Relaxed surfaces of Y2TeO2 (I4/mmm)

Miller indices refer to the conventional cell with roughly a = 3.9 Å, c = 12.3 Å. A slab's termination, or an adsorbate's site, needn't be the most stable one. Unless it was free, the lattice is the bulk crystal's, which may come from another functional.

A (001) slab (12 O, 6 Te and 12 Y atoms), relaxed in r2SCAN+D4:
30
Lattice="5.5341 0 0 0 5.5341 0 0 0 33.9101" pbc="T T F"
Te 0 0 7.825
Y 2.767 0 9.671
Y 0 2.767 9.671
O 1.414 1.414 10.748
O 4.12 1.414 10.748
O 1.414 4.121 10.748
O 4.12 4.121 10.748
Y 0 0 11.762
Y 2.767 2.767 11.888
Te 2.767 0 13.853
Te 0 2.767 13.851
Y 0 0 15.868
Y 2.767 2.767 15.88
O 1.382 1.384 16.955
O 4.152 1.384 16.955
O 1.382 4.151 16.955
O 4.152 4.151 16.955
Y 2.767 0 18.03
Y 0 2.767 18.042
Te 0 0 20.059
Te 2.767 2.767 20.057
Y 2.767 0 22.022
Y 0 2.767 22.148
O 1.414 1.354 23.162
O 4.12 1.354 23.162
O 1.414 4.181 23.162
O 4.12 4.181 23.162
Y 0 0 24.239
Y 2.767 2.767 24.239
Te 0 2.767 26.085

A (001) slab (6 O, 3 Te and 6 Y atoms), relaxed in r2SCAN+D4 with the first 5 atoms held:
15
Lattice="3.9132 0 0 0 3.9132 0 0 0 31.8889" pbc="T T F"
Y 1.957 1.957 13.853
O 1.957 0 14.934
O 0 1.957 14.934
Y 0 0 16.014
Te 1.957 1.957 18.036
Y 0 0 7.701
O 1.957 0 8.688
O 0 1.957 8.688
Y 1.957 1.957 9.846
Te 0 0 11.759
Y 0 0 20.122
O 1.957 0 21.159
O 0 1.957 21.159
Y 1.957 1.957 22.283
Te 0 0 24.353
